Relaxed structures from a DFT study of a Si dangling bond (backed by two Si and one Ge, a centre of the Pb family) near the interface of SiO2 on Si0.5Ge0.5(001) strained to Si

They can include metastable forms and reference structures, such as a clean host or a free molecule. Learned potentials proposed many of the starting structures, and made any amorphous part.

A reaction's end (Ge44H7O69Si89, charge +1), relaxed in r2SCAN:
209
Lattice="10.8886 0 0 0 10.8886 0 0.5626 0.159 30.5215" pbc="T T T"
O 2.864 8.156 0.135
O 8.377 2.663 0.25
Si 4.395 4.141 0.627
Si 1.693 7.081 0.587
Si 3.937 9.316 0.625
Si 1.321 1.232 0.708
Si 9.136 9.096 0.745
Si 7.283 1.537 0.76
Si 9.446 3.778 0.837
Si 7.498 7.342 0.757
Si 2.799 5.39 1.867
Ge 5.62 8.224 1.941
Ge 5.718 2.792 2.044
Si 8.31 5.49 1.994
Ge 0.137 8.226 1.961
Si 2.814 10.873 2.003
Si 8.277 10.815 2.114
Ge 0.107 2.629 2.171
Ge 4.204 6.761 3.303
Ge 4.218 1.384 3.358
Si 1.532 4.079 3.392
Ge 9.711 6.787 3.425
Si 1.487 9.549 3.427
Si 7.017 4.154 3.469
Si 6.877 9.548 3.482
Ge 9.619 1.261 3.553
Si 2.874 8.171 4.739
Si 2.887 2.761 4.786
Ge 0.168 5.391 4.848
Ge 5.553 5.429 4.828
Si 8.304 8.188 4.791
Si 8.319 2.759 4.851
Ge 0.141 10.805 4.926
Ge 5.529 10.893 4.868
Ge 1.546 1.378 6.22
Ge 6.96 1.39 6.243
Si 4.191 4.081 6.234
Ge 1.565 6.813 6.21
Ge 6.972 6.82 6.218
Si 4.151 9.507 6.215
Si 9.661 4.063 6.254
Si 9.606 9.482 6.27
Si 2.864 5.419 7.638
Si 8.297 5.405 7.615
Ge 0.146 8.166 7.636
Ge 5.574 8.209 7.627
Si 2.835 10.851 7.624
Si 8.282 10.861 7.642
Ge 0.158 2.739 7.66
Ge 5.582 2.77 7.652
Ge 4.175 1.358 9.01
Ge 9.645 6.765 9.027
Si 1.504 9.526 9.042
Ge 9.629 1.347 9.057
Si 1.542 4.079 9.051
Si 6.98 4.093 9.054
Ge 4.2 6.808 9.053
Si 6.94 9.544 9.053
Si 2.883 2.744 10.444
Ge 11.026 5.38 10.45
Si 2.849 8.207 10.445
Si 8.296 8.167 10.392
Ge 5.538 10.888 10.445
Si 8.302 2.753 10.465
Ge 5.596 5.416 10.464
Ge 11.016 10.842 10.47
Ge 1.55 1.358 11.846
Ge 1.537 6.776 11.838
Si 9.592 9.479 11.814
Ge 6.909 1.397 11.862
Si 4.217 4.074 11.864
Si 9.658 4.064 11.88
Ge 7.001 6.809 11.862
Si 4.15 9.575 11.858
Ge 10.957 8.112 13.203
Ge 5.578 8.246 13.184
Si 8.216 10.806 13.168
Ge 11.068 2.731 13.263
Si 2.902 5.412 13.253
Si 8.332 5.408 13.282
Si 2.83 10.884 13.326
Ge 5.557 2.785 13.36
Ge 9.6 1.249 14.499
Ge 4.258 6.865 14.613
Si 1.42 9.446 14.576
Si 1.586 4.079 14.659
Si 7.016 4.128 14.735
Ge 9.642 6.771 14.747
Si 6.903 9.539 14.656
Ge 4.141 1.408 14.802
Si 10.892 10.727 15.892
Si 8.396 2.664 15.974
Si 2.792 8.176 15.97
Ge 11.127 5.393 16.097
Ge 5.794 5.687 16.09
Si 8.27 8.238 16.055
Ge 5.602 10.908 16.141
Si 3.017 2.998 16.224
O 1.082 0.86 16.586
Si 10.1 3.607 17.26
Si 7.286 1.184 17.391
Si 4.22 4.609 17.363
Si 1.824 6.592 17.398
Si 3.981 9.625 17.352
Si 9.386 9.747 17.403
Si 0.815 1.987 17.721
O 2.311 2.63 17.722
Ge 6.995 7.109 17.736
O 3.069 5.654 17.927
O 8.242 10.834 18.009
H 3.11 10.529 18.154
O 5.019 3.998 18.649
H 9.682 3.98 18.623
O 6.765 1.987 18.724
O 1.109 7.248 18.709
O 9.938 8.956 18.736
Si 5.34 8.425 18.769
O 11.212 1.181 19.039
H 6.895 10.216 19.286
Si 6.327 3.409 19.38
O 7.575 4.452 19.404
O 9.62 6.397 19.48
Si 10.638 7.673 19.462
Si 8.043 5.999 19.661
O 6.106 9.815 19.728
O 4.79 7.556 20.03
Si 10.966 1.234 20.631
O 5.884 3.129 20.892
O 9.376 1.186 21.012
O 11.057 8.139 20.951
O 0.717 2.611 21.142
O 4.707 0.809 21.243
O 7.756 6.304 21.24
Si 5.691 10.447 21.295
O 0.744 10.777 21.257
O 3.289 2.972 21.513
Si 4.582 7.66 21.639
Si 4.749 2.372 21.744
O 7.11 10.899 21.83
O 1.622 4.978 21.887
Si 10.981 9.44 21.911
O 3.061 7.277 21.985
O 4.96 9.211 21.994
Si 1.808 3.36 22.06
Si 8.667 0.278 22.159
O 9.402 9.73 22.18
O 5.553 6.693 22.466
Si 7.042 6.103 22.692
Si 2.352 6.077 22.824
O 6.992 4.547 23.15
O 5.25 2.501 23.275
O 0.841 9.163 23.302
O 8.758 1.003 23.577
O 1.535 2.832 23.555
O 3.504 5.255 23.606
O 1.363 6.691 23.932
O 7.73 6.965 23.871
Si 6.221 3.496 24.128
H 1.959 3.242 24.318
Si 0.69 8.057 24.474
O 10.036 7.748 24.741
Si 8.106 1.214 25.041
O 7.222 2.569 24.984
O 5.337 4.353 25.171
Si 3.922 5.121 25.157
Si 8.607 7.218 25.216
O 7.201 10.798 25.411
O 2.738 4.21 25.795
O 4.048 6.577 25.827
O 1.374 8.592 25.812
O 8.747 5.812 26.02
O 9.333 1.424 26.061
O 7.977 8.369 26.172
O 5.454 8.824 26.191
Si 6.894 9.552 26.421
H 2.823 10.597 26.351
O 0.779 2.676 26.662
Si 4.561 7.666 26.918
Si 2.158 9.436 26.952
Si 2.053 3.562 27.114
Si 10.181 2.234 27.171
O 9.385 3.614 27.496
Si 8.997 5.194 27.502
O 3.278 8.413 27.565
O 3.156 2.624 27.822
O 5.317 4.167 27.916
O 6.926 10.176 27.918
O 5.437 6.845 28.012
O 1.648 4.775 28.087
O 1.107 9.955 28.068
O 5.411 1.462 28.247
O 10.214 6.042 28.185
O 7.629 5.365 28.337
O 10.382 1.196 28.402
Si 4.599 2.833 28.517
Si 6.044 5.459 28.6
Si 6.175 0.237 28.997
Si 0.604 5.537 29.056
Si 11.034 10.76 29.093
O 9.915 9.743 29.688
O 1.424 6.729 29.777
H 7.758 7.275 29.848
O 5.108 10.218 29.815
O 7.265 0.914 29.97
O 4.439 3.135 30.102
O 10.92 4.473 30.117
H 2.443 2.28 30.212
O 5.764 5.391 30.201
O 0.964 0.307 30.411

A reaction's end (Ge44H7O69Si89, charge +1), relaxed in r2SCAN:
209
Lattice="10.8886 0 0 0 10.8886 0 0.5626 0.159 30.5215" pbc="T T T"
O 2.865 8.166 0.126
O 8.381 2.674 0.242
Si 4.393 4.153 0.615
Si 1.692 7.091 0.569
Si 3.937 9.328 0.609
Si 1.315 1.243 0.69
Si 7.285 1.549 0.745
Si 7.499 7.352 0.742
Si 9.136 9.107 0.727
Si 9.45 3.79 0.822
Si 2.8 5.402 1.855
Ge 0.138 8.238 1.946
Ge 5.622 8.235 1.925
Ge 5.72 2.806 2.03
Si 8.313 5.502 1.979
Si 2.812 10.884 1.988
Si 8.282 10.827 2.1
Ge 0.112 2.643 2.159
Ge 4.221 1.395 3.34
Ge 4.207 6.771 3.287
Si 1.537 4.09 3.379
Ge 9.715 6.798 3.409
Si 1.492 9.557 3.41
Ge 9.627 1.271 3.538
Si 7.022 4.164 3.452
Si 6.882 9.559 3.465
Si 2.88 8.181 4.725
Si 2.893 2.772 4.773
Si 8.326 2.77 4.836
Ge 0.174 5.403 4.833
Ge 5.56 5.441 4.812
Si 8.312 8.199 4.777
Ge 0.15 10.815 4.911
Ge 5.536 10.904 4.851
Ge 1.556 1.386 6.204
Ge 6.968 1.399 6.226
Si 4.2 4.092 6.217
Si 9.67 4.073 6.236
Ge 1.572 6.821 6.194
Ge 6.979 6.83 6.201
Si 4.162 9.516 6.197
Si 9.617 9.493 6.253
Ge 0.167 2.748 7.645
Ge 5.591 2.78 7.637
Si 2.874 5.429 7.626
Si 8.307 5.415 7.601
Ge 0.155 8.177 7.625
Ge 5.584 8.22 7.614
Si 2.849 10.859 7.61
Si 8.296 10.874 7.627
Ge 4.191 1.364 8.995
Ge 9.644 1.358 9.045
Si 1.553 4.085 9.034
Si 6.993 4.101 9.036
Ge 4.211 6.817 9.038
Ge 9.656 6.772 9.011
Si 1.52 9.533 9.025
Si 6.956 9.554 9.032
Si 2.896 2.749 10.43
Ge 11.037 5.387 10.436
Si 2.861 8.214 10.436
Si 8.307 8.178 10.38
Ge 5.566 10.902 10.432
Si 8.317 2.768 10.454
Ge 5.609 5.425 10.452
Ge 11.036 10.851 10.458
Ge 1.567 1.367 11.836
Si 4.237 4.073 11.844
Ge 1.548 6.778 11.823
Ge 7.017 6.814 11.847
Si 9.616 9.482 11.795
Si 4.178 9.584 11.83
Ge 6.934 1.413 11.855
Si 9.672 4.076 11.87
Si 2.914 5.408 13.233
Ge 10.966 8.112 13.195
Ge 5.592 8.259 13.183
Si 8.257 10.824 13.152
Ge 11.081 2.739 13.257
Si 8.347 5.425 13.284
Si 2.875 10.893 13.307
Ge 5.578 2.8 13.355
Ge 9.634 1.256 14.506
Si 1.464 9.451 14.526
Si 1.601 4.083 14.648
Ge 4.296 6.833 14.588
Si 6.947 9.543 14.623
Si 7.03 4.148 14.735
Ge 4.171 1.413 14.794
Ge 9.651 6.783 14.756
Si 2.788 8.145 15.947
Si 10.959 10.713 15.867
Si 8.393 2.665 15.964
Ge 11.136 5.385 16.099
Ge 5.82 5.712 16.118
Si 8.27 8.255 16.078
Si 3.036 3.001 16.217
Ge 5.652 10.922 16.152
O 1.134 0.828 16.611
Si 10.107 3.591 17.249
Si 4.154 9.464 17.195
Si 7.344 1.181 17.433
Si 4.242 4.605 17.364
Si 1.832 6.574 17.416
Si 9.451 9.758 17.368
Si 0.836 1.971 17.728
O 2.324 2.639 17.706
Ge 6.954 7.185 17.757
O 3.078 5.636 17.92
O 8.43 10.936 17.917
O 5.031 3.975 18.636
H 9.687 3.975 18.611
O 6.825 2.017 18.73
O 1.124 7.212 18.732
O 10.014 8.966 18.686
Si 5.355 8.583 18.929
O 11.236 1.198 19.059
Si 6.337 3.411 19.396
O 7.56 4.489 19.411
O 9.601 6.43 19.461
Si 10.648 7.684 19.459
Si 8.027 6.034 19.672
O 5.939 9.884 19.738
H 2.684 9.319 19.805
O 4.772 7.546 20.049
H 2.673 9.952 20.198
Si 10.923 1.269 20.646
O 5.865 3.118 20.893
O 11.045 8.169 20.945
O 9.329 1.212 20.985
O 0.674 2.649 21.149
O 7.755 6.341 21.248
Si 5.642 10.442 21.246
O 4.637 0.813 21.294
O 0.689 10.822 21.3
O 3.265 3.007 21.499
Si 4.715 2.37 21.748
Si 4.575 7.69 21.667
O 7.039 10.945 21.847
O 1.597 5.005 21.892
Si 10.924 9.466 21.912
O 3.049 7.298 22.005
Si 8.598 0.29 22.117
Si 1.787 3.386 22.055
O 4.959 9.218 22.065
O 9.339 9.738 22.133
O 5.533 6.684 22.474
Si 7.028 6.12 22.693
Si 2.339 6.097 22.829
O 7.003 4.558 23.136
O 5.208 2.55 23.28
O 0.775 9.179 23.306
O 8.755 1 23.549
O 1.522 2.852 23.552
O 3.484 5.262 23.609
O 1.353 6.709 23.942
O 7.718 6.977 23.877
Si 6.216 3.516 24.112
H 1.977 3.248 24.303
Si 0.67 8.071 24.476
O 10.027 7.744 24.775
Si 8.104 1.222 25.005
O 7.212 2.574 24.96
O 5.357 4.394 25.166
Si 3.928 5.135 25.15
Si 8.588 7.222 25.221
O 7.206 10.807 25.406
O 2.76 4.208 25.799
O 4.037 6.591 25.827
O 1.369 8.622 25.804
O 9.331 1.444 26.031
O 8.721 5.812 26.023
O 7.961 8.37 26.183
O 5.444 8.844 26.189
Si 6.889 9.565 26.409
H 2.829 10.618 26.354
O 0.776 2.688 26.654
Si 4.555 7.682 26.909
Si 2.159 9.454 26.943
Si 10.174 2.243 27.147
Si 2.052 3.569 27.105
O 9.381 3.619 27.497
Si 8.985 5.196 27.498
O 3.273 8.426 27.563
O 3.143 2.628 27.833
O 5.303 4.181 27.913
O 6.924 10.188 27.911
O 5.435 6.861 28.006
O 1.647 4.787 28.076
O 1.115 9.97 28.07
O 5.41 1.478 28.241
O 10.203 6.048 28.183
O 7.623 5.365 28.347
O 10.369 1.201 28.381
Si 4.592 2.844 28.51
Si 6.036 5.473 28.59
Si 6.175 0.25 28.982
Si 0.602 5.547 29.04
Si 11.028 10.774 29.075
O 9.911 9.751 29.673
O 1.42 6.74 29.765
H 7.759 7.283 29.834
O 5.107 10.235 29.807
O 7.264 0.923 29.963
O 4.438 3.142 30.099
O 10.931 4.484 30.112
H 2.442 2.286 30.195
O 5.754 5.408 30.195
O 0.939 0.329 30.407

A reaction's end (Ge44H7O69Si89, charge +1), relaxed in HSE06:
209
Lattice="10.8886 0 0 0 10.8886 0 0.5626 0.159 30.5215" pbc="T T T"
O 2.873 8.148 0.155
O 8.377 2.666 0.276
Si 4.405 4.152 0.634
Si 1.701 7.076 0.597
Si 3.94 9.311 0.64
Si 1.325 1.219 0.71
Si 7.286 1.538 0.773
Si 7.514 7.342 0.777
Si 9.147 9.101 0.754
Si 9.447 3.778 0.854
Si 2.813 5.396 1.878
Ge 5.631 8.222 1.949
Si 8.315 5.489 2.012
Ge 0.144 8.224 1.969
Si 2.807 10.858 2.015
Ge 5.719 2.793 2.052
Si 8.284 10.815 2.122
Ge 0.12 2.627 2.174
Ge 4.214 6.762 3.312
Ge 4.217 1.38 3.358
Si 1.546 4.078 3.394
Ge 9.719 6.786 3.433
Si 1.493 9.539 3.44
Si 7.022 4.152 3.478
Si 6.887 9.547 3.486
Ge 9.63 1.26 3.557
Si 2.884 8.169 4.745
Si 2.895 2.761 4.787
Ge 0.18 5.388 4.847
Ge 5.56 5.429 4.834
Si 8.312 8.188 4.793
Si 8.329 2.76 4.85
Ge 0.15 10.802 4.931
Ge 5.535 10.893 4.866
Ge 1.559 1.376 6.221
Ge 6.97 1.387 6.239
Si 4.198 4.079 6.235
Ge 1.577 6.807 6.211
Ge 6.982 6.818 6.22
Si 4.16 9.506 6.215
Si 9.67 4.062 6.251
Si 9.613 9.48 6.271
Ge 5.595 2.77 7.646
Si 2.875 5.415 7.638
Si 8.309 5.402 7.611
Ge 0.156 8.164 7.63
Ge 5.583 8.21 7.624
Si 2.851 10.848 7.622
Si 8.292 10.859 7.638
Ge 0.165 2.737 7.654
Ge 4.197 1.353 9.007
Si 1.552 4.074 9.043
Si 6.993 4.09 9.048
Ge 4.209 6.807 9.048
Ge 9.655 6.764 9.02
Si 1.517 9.523 9.032
Si 6.954 9.543 9.046
Ge 9.638 1.345 9.053
Si 2.897 2.741 10.426
Ge 11.039 5.379 10.437
Si 2.857 8.209 10.435
Si 8.304 8.166 10.381
Ge 5.568 10.89 10.446
Si 8.311 2.751 10.459
Ge 5.612 5.417 10.453
Ge 11.028 10.836 10.457
Ge 1.57 1.349 11.826
Si 4.228 4.068 11.84
Ge 1.548 6.774 11.826
Si 9.602 9.477 11.799
Si 4.17 9.57 11.838
Ge 6.939 1.396 11.878
Si 9.661 4.069 11.864
Ge 7.011 6.812 11.853
Ge 11.093 2.742 13.225
Si 2.928 5.414 13.225
Ge 10.948 8.097 13.187
Ge 5.589 8.248 13.177
Si 8.255 10.797 13.18
Ge 5.567 2.798 13.347
Si 8.339 5.408 13.27
Si 2.868 10.887 13.301
Ge 9.643 1.285 14.496
Si 1.468 9.421 14.519
Si 1.6 4.089 14.618
Ge 4.277 6.846 14.6
Si 7.009 4.152 14.726
Ge 9.626 6.773 14.749
Si 6.917 9.535 14.651
Ge 4.179 1.395 14.793
Si 10.858 10.617 15.805
Si 8.34 2.639 15.941
Si 2.792 8.135 15.947
Ge 11.136 5.388 16.058
Ge 5.81 5.712 16.113
Si 8.213 8.197 16.071
Si 3.031 3.013 16.168
Ge 5.623 10.886 16.15
O 1.1 0.693 16.739
H 1.899 0.219 17.068
Si 10.043 3.617 17.177
Si 4.234 4.594 17.348
Si 4.007 9.56 17.309
Si 9.378 9.699 17.349
Si 7.308 1.151 17.418
Si 1.825 6.558 17.394
O 2.282 2.588 17.638
Si 0.762 2.059 17.763
Ge 6.915 7.168 17.797
O 3.057 5.606 17.901
O 8.412 10.915 17.891
H 3.065 10.539 17.973
O 5.023 3.942 18.607
H 9.687 3.959 18.569
O 10.005 8.935 18.648
O 6.819 2.002 18.714
O 1.104 7.19 18.702
Si 5.323 8.559 18.919
O 11.204 1.287 19.088
Si 6.328 3.393 19.38
O 7.554 4.464 19.396
Si 10.634 7.655 19.434
O 9.591 6.405 19.452
Si 8.015 6.011 19.667
O 5.904 9.866 19.729
O 4.733 7.544 20.058
Si 10.922 1.269 20.688
O 5.85 3.109 20.874
O 11.042 8.154 20.908
O 9.336 1.208 21.029
O 0.682 2.626 21.221
O 7.757 6.302 21.246
Si 5.633 10.424 21.238
O 0.701 10.785 21.235
O 4.644 0.804 21.289
O 3.267 2.992 21.516
Si 4.719 2.357 21.746
Si 4.568 7.683 21.673
O 7.043 10.903 21.826
O 1.6 4.983 21.944
Si 10.931 9.445 21.877
O 3.05 7.279 22.027
Si 8.592 0.257 22.129
Si 1.805 3.369 22.108
O 4.935 9.215 22.062
O 9.351 9.72 22.109
O 5.552 6.699 22.474
Si 7.037 6.113 22.697
Si 2.34 6.091 22.864
O 6.986 4.558 23.151
O 5.223 2.534 23.269
O 0.781 9.166 23.269
O 8.735 0.938 23.571
O 1.567 2.826 23.601
O 3.487 5.265 23.644
O 7.749 6.961 23.873
O 1.348 6.717 23.959
Si 6.212 3.501 24.116
H 1.992 3.243 24.356
Si 0.674 8.091 24.469
O 10.033 7.779 24.785
O 7.218 2.56 24.948
Si 8.098 1.206 25.024
O 5.342 4.35 25.179
Si 3.929 5.117 25.181
Si 8.603 7.229 25.224
O 7.192 10.811 25.451
O 2.75 4.206 25.826
O 1.386 8.674 25.771
O 4.061 6.567 25.855
O 9.334 1.45 26.029
O 8.756 5.829 26.033
O 7.952 8.37 26.176
O 5.441 8.832 26.227
Si 6.882 9.558 26.44
H 2.853 10.632 26.404
O 0.782 2.675 26.681
Si 4.552 7.667 26.938
Si 2.161 9.46 26.951
Si 2.054 3.558 27.133
Si 10.173 2.237 27.156
O 9.386 3.619 27.493
Si 8.999 5.198 27.505
O 3.253 8.405 27.56
O 3.157 2.628 27.849
O 5.325 4.166 27.935
O 6.916 10.174 27.942
O 5.422 6.847 28.04
O 1.642 4.764 28.11
O 1.097 9.956 28.065
O 10.215 6.036 28.203
O 5.41 1.468 28.28
O 7.629 5.376 28.336
O 10.356 1.182 28.378
Si 4.601 2.84 28.535
Si 6.047 5.464 28.608
Si 6.174 0.239 29.017
Si 0.603 5.532 29.071
Si 11.024 10.764 29.081
O 9.921 9.745 29.701
O 1.43 6.714 29.797
O 5.111 10.227 29.844
H 7.782 7.259 29.871
O 7.264 0.912 29.992
O 4.434 3.156 30.116
O 10.915 4.483 30.142
H 2.495 2.258 30.239
O 5.782 5.392 30.213
O 0.953 0.332 30.392

A reaction's end (Ge44H7O69Si89, charge +1), relaxed in HSE06:
209
Lattice="10.8886 0 0 0 10.8886 0 0.5626 0.159 30.5215" pbc="T T T"
O 2.873 8.149 0.153
O 8.377 2.668 0.272
Si 4.403 4.153 0.63
Si 1.701 7.076 0.594
Si 3.94 9.311 0.638
Si 1.324 1.219 0.708
Si 9.146 9.101 0.75
Si 7.285 1.539 0.769
Si 7.513 7.342 0.774
Si 9.448 3.779 0.851
Si 2.811 5.396 1.876
Ge 5.63 8.222 1.947
Ge 5.718 2.794 2.049
Si 8.315 5.489 2.009
Ge 0.143 8.224 1.965
Si 2.806 10.859 2.013
Si 8.283 10.816 2.118
Ge 0.119 2.627 2.172
Ge 4.212 6.762 3.31
Ge 4.216 1.381 3.355
Si 1.545 4.078 3.392
Ge 9.718 6.787 3.43
Si 1.492 9.539 3.437
Si 7.021 4.153 3.474
Si 6.886 9.548 3.483
Ge 9.628 1.26 3.554
Si 2.882 8.168 4.743
Si 2.894 2.761 4.786
Si 8.327 2.76 4.848
Ge 0.179 5.388 4.845
Ge 5.559 5.429 4.83
Si 8.312 8.189 4.79
Ge 0.147 10.802 4.927
Ge 5.534 10.893 4.863
Ge 1.555 1.376 6.217
Ge 6.969 1.387 6.238
Si 4.197 4.079 6.233
Si 9.668 4.062 6.248
Ge 1.575 6.807 6.209
Ge 6.98 6.819 6.215
Si 4.159 9.506 6.212
Si 9.612 9.481 6.269
Ge 5.592 2.769 7.644
Si 2.873 5.415 7.637
Si 8.306 5.402 7.608
Ge 0.154 8.164 7.63
Ge 5.582 8.209 7.622
Si 2.847 10.847 7.617
Si 8.292 10.861 7.636
Ge 0.164 2.737 7.654
Ge 4.189 1.354 9.002
Si 1.551 4.074 9.043
Si 6.992 4.09 9.044
Ge 4.208 6.805 9.047
Ge 9.653 6.761 9.018
Si 1.517 9.522 9.031
Si 6.954 9.543 9.041
Ge 9.637 1.347 9.054
Si 2.892 2.739 10.43
Ge 11.034 5.376 10.44
Si 2.856 8.204 10.436
Si 8.303 8.167 10.38
Ge 5.564 10.892 10.435
Si 8.312 2.757 10.459
Ge 5.607 5.411 10.454
Ge 11.031 10.838 10.457
Ge 1.561 1.357 11.834
Si 4.229 4.062 11.847
Ge 1.544 6.772 11.828
Ge 7.013 6.804 11.849
Si 9.606 9.473 11.795
Si 4.17 9.574 11.828
Ge 6.928 1.403 11.863
Si 9.664 4.067 11.872
Ge 11.074 2.729 13.248
Si 2.906 5.395 13.229
Ge 10.956 8.104 13.193
Ge 5.585 8.25 13.171
Si 8.254 10.812 13.152
Si 8.341 5.412 13.278
Si 2.868 10.882 13.296
Ge 5.566 2.788 13.358
Ge 9.633 1.246 14.504
Si 1.451 9.456 14.519
Si 1.595 4.071 14.638
Ge 4.296 6.821 14.583
Si 6.94 9.527 14.618
Si 7.021 4.139 14.729
Ge 4.147 1.4 14.794
Ge 9.639 6.775 14.751
Si 8.381 2.654 15.947
Si 2.748 8.113 15.924
Si 10.95 10.707 15.87
Ge 11.125 5.37 16.076
Ge 5.814 5.697 16.114
Si 8.257 8.239 16.068
Ge 5.659 10.926 16.133
Si 3.015 2.991 16.212
O 1.121 0.797 16.647
Si 4.235 9.348 17.123
Si 10.091 3.582 17.224
Si 7.348 1.175 17.428
Si 4.23 4.588 17.355
Si 1.816 6.544 17.407
Si 9.436 9.741 17.354
Si 0.813 1.972 17.724
O 2.298 2.639 17.696
Ge 6.951 7.166 17.756
O 3.072 5.625 17.907
O 8.422 10.922 17.905
O 5.026 3.959 18.621
H 9.666 3.981 18.578
O 6.82 2.012 18.717
O 1.106 7.195 18.711
O 10 8.94 18.663
Si 5.356 8.55 18.948
O 11.195 1.244 19.068
H 2.595 10.439 19.167
H 3.119 10.94 19.347
Si 6.328 3.401 19.388
O 7.549 4.479 19.409
Si 10.637 7.668 19.444
O 9.59 6.417 19.464
Si 8.021 6.017 19.68
O 5.891 9.878 19.734
O 4.756 7.535 20.066
Si 10.922 1.262 20.659
O 5.854 3.111 20.882
O 11.048 8.159 20.92
O 9.336 1.203 21.021
O 0.682 2.623 21.192
O 4.65 0.809 21.306
O 7.748 6.321 21.252
Si 5.635 10.428 21.252
O 0.7 10.793 21.252
O 3.267 2.993 21.52
Si 4.57 7.68 21.685
Si 4.72 2.366 21.756
O 7.05 10.894 21.829
O 1.597 4.981 21.932
Si 10.935 9.452 21.89
O 3.05 7.274 22.019
Si 8.6 0.262 22.129
Si 1.794 3.364 22.09
O 4.934 9.214 22.065
O 9.355 9.722 22.128
O 5.551 6.702 22.493
Si 7.039 6.119 22.707
Si 2.336 6.085 22.855
O 6.994 4.562 23.154
O 5.224 2.542 23.278
O 0.788 9.168 23.279
O 8.73 0.955 23.566
O 1.545 2.825 23.584
O 3.484 5.264 23.638
O 7.752 6.968 23.878
O 1.346 6.713 23.952
Si 6.216 3.509 24.122
H 1.977 3.237 24.337
Si 0.679 8.087 24.472
O 10.039 7.777 24.792
Si 8.098 1.212 25.023
O 7.218 2.567 24.958
O 5.344 4.365 25.179
Si 3.926 5.123 25.176
Si 8.607 7.233 25.23
O 7.193 10.813 25.446
O 2.751 4.208 25.822
O 4.054 6.574 25.849
O 1.395 8.66 25.777
O 9.335 1.45 26.027
O 8.753 5.83 26.035
O 7.958 8.376 26.18
O 5.445 8.832 26.219
Si 6.884 9.561 26.436
H 2.852 10.63 26.398
O 0.783 2.675 26.675
Si 4.555 7.668 26.932
Si 2.165 9.458 26.951
Si 2.053 3.56 27.128
Si 10.175 2.236 27.153
O 9.388 3.619 27.492
Si 8.999 5.197 27.506
O 3.263 8.411 27.564
O 3.155 2.628 27.846
O 5.324 4.165 27.932
O 6.914 10.177 27.938
O 5.426 6.845 28.03
O 1.64 4.765 28.105
O 1.1 9.955 28.064
O 10.213 6.036 28.203
O 5.406 1.468 28.277
O 7.63 5.371 28.339
O 10.359 1.182 28.375
Si 4.598 2.84 28.532
Si 6.047 5.462 28.605
Si 6.172 0.241 29.014
Si 0.603 5.532 29.068
Si 11.026 10.763 29.078
O 9.921 9.744 29.696
O 1.432 6.715 29.793
O 5.111 10.228 29.843
H 7.78 7.26 29.868
O 7.263 0.915 29.987
O 4.431 3.156 30.112
O 10.918 4.483 30.14
H 2.492 2.258 30.236
O 5.777 5.394 30.208
O 0.953 0.331 30.392
